Relaxed structures from a DFT study of the aqueous oxidation of the Si-H bond of Si(OH)-H on an edge of a ten-atom cage cut from silicon and capped with H, as on a (100) face (a cluster model of silicon) by peracetic acid; 3 further explicit waters

They can include metastable forms and fragments. Learned potentials proposed many of the starting structures.

The reactants' complex (2 C, 26 H, 7 O and 10 Si atoms, singlet), relaxed in B3LYP-D4 in a continuum of water:
45
pbc="F F F"
O 0.855 -2.268 0.304
Si -0.497 -2.248 -0.67
H -0.804 -3.629 -1.15
Si -2.285 -1.448 0.622
Si -1.738 0.689 1.422
Si -1.309 2.123 -0.386
Si -3.251 2.272 -1.697
Si -3.846 0.151 -2.508
Si -4.216 -1.306 -0.706
Si -2.091 -0.689 -3.819
Si -0.141 -0.842 -2.521
Si 0.442 1.278 -1.701
O 2.835 -0.163 3.533
O 2.109 1.039 3.266
C 2.568 1.708 2.188
C 1.845 3.01 2.032
O 3.467 1.304 1.478
O 1.074 -1.994 2.977
O 4.771 -1.147 1.173
O 3.25 -2.231 -0.794
H 2.14 -0.872 3.31
H -2.532 -2.369 1.771
H -2.87 1.233 2.223
H -0.55 0.607 2.31
H -0.954 3.481 0.12
H -4.367 2.83 -0.881
H -3.02 3.197 -2.842
H -5.086 0.255 -3.332
H -4.585 -2.655 -1.218
H -5.349 -0.808 0.123
H -2.454 -2.032 -4.351
H -1.85 0.211 -4.981
H 0.976 -1.381 -3.353
H 0.709 2.214 -2.829
H 1.685 1.173 -0.892
H 3.263 -1.624 -1.55
H 1.745 3.235 0.962
H 0.862 2.991 2.518
H 2.46 3.796 2.5
H 0.202 -1.732 3.31
H 3.849 -1.818 -0.117
H 5.652 -0.873 0.876
H 4.312 -0.312 1.412
H 1.763 -2.262 -0.126
H 0.961 -2.091 1.996

The products' complex (2 C, 26 H, 7 O and 10 Si atoms, singlet), relaxed in B3LYP-D4 in a continuum of water:
45
pbc="F F F"
O 0.525 1.54 -2.07
Si -0.13 0.169 -1.427
H -2.369 -0.036 -0.859
Si 0.457 -0.025 0.853
Si 2.793 0.189 0.954
Si 3.818 -1.513 -0.298
Si 3.178 -3.6 0.566
Si 0.843 -3.826 0.466
Si -0.13 -2.115 1.742
Si 0.127 -3.648 -1.763
Si 0.806 -1.593 -2.67
Si 3.141 -1.407 -2.543
O -1.779 0.228 -1.62
O -3.077 2.53 0.988
C -2.189 3.037 1.826
C -2.423 2.645 3.254
O -1.261 3.755 1.461
O -3.425 -0.243 0.426
O -2.752 2.862 -1.563
O -0.241 3.932 -1.07
H 0.293 2.421 -1.675
H -0.171 1.054 1.664
H 3.202 1.52 0.424
H 3.262 0.103 2.366
H 5.301 -1.373 -0.213
H 3.631 -3.728 1.98
H 3.825 -4.689 -0.219
H 0.443 -5.154 1.017
H 0.338 -2.214 3.153
H -1.613 -2.276 1.754
H 0.699 -4.769 -2.559
H -1.357 -3.762 -1.822
H 0.363 -1.501 -4.093
H 3.797 -2.507 -3.304
H 3.576 -0.117 -3.148
H -2.456 1.944 -1.758
H -1.685 3.118 3.911
H -2.351 1.548 3.337
H -3.443 2.931 3.554
H -3.102 -0.873 1.089
H -3.371 0.635 0.854
H -1.936 3.398 -1.654
H -2.904 2.755 0.003
H 0.305 4.725 -1.178
H -0.557 3.93 -0.134

An intermediate (2 C, 26 H, 7 O and 10 Si atoms, singlet), relaxed in B3LYP-D4 in a continuum of water:
45
pbc="F F F"
O 2.25 -1.591 0.953
Si 0.404 -0.078 0.964
H 1.036 0.197 2.27
Si 1.279 0.693 -1.08
Si 2.304 -1.029 -2.296
Si 0.82 -2.83 -2.539
Si -1.047 -2.066 -3.743
Si -2.112 -0.338 -2.559
Si -0.573 1.423 -2.329
Si -2.836 -1.225 -0.507
Si -0.982 -1.956 0.735
Si 0.065 -3.666 -0.481
O -0.802 1.239 0.968
O -1.653 1.102 2.133
C -2.753 1.884 2.048
C -3.64 1.655 3.235
O -2.967 2.636 1.123
O 4.196 0.244 1.198
O 0.662 3.595 1.438
O 3.123 2.567 2.186
H 2.233 -2.176 1.726
H 2.226 1.821 -0.863
H 3.593 -1.455 -1.692
H 2.606 -0.503 -3.659
H 1.485 -3.922 -3.31
H -2 -3.191 -3.96
H -0.616 -1.572 -5.081
H -3.293 0.134 -3.34
H -1.21 2.618 -1.716
H -0.122 1.809 -3.697
H -3.732 -2.381 -0.797
H -3.635 -0.225 0.25
H -1.422 -2.466 2.066
H 1.174 -4.288 0.291
H -0.937 -4.736 -0.757
H 2.253 2.924 1.881
H -4.498 1.05 2.899
H -3.121 1.125 4.044
H -4.018 2.625 3.588
H 3.031 -0.99 1.096
H 4.907 0.023 1.819
H 0.722 4.08 0.6
H 0.059 2.845 1.247
H 3.802 1.084 1.546
H 3.741 3.308 2.1
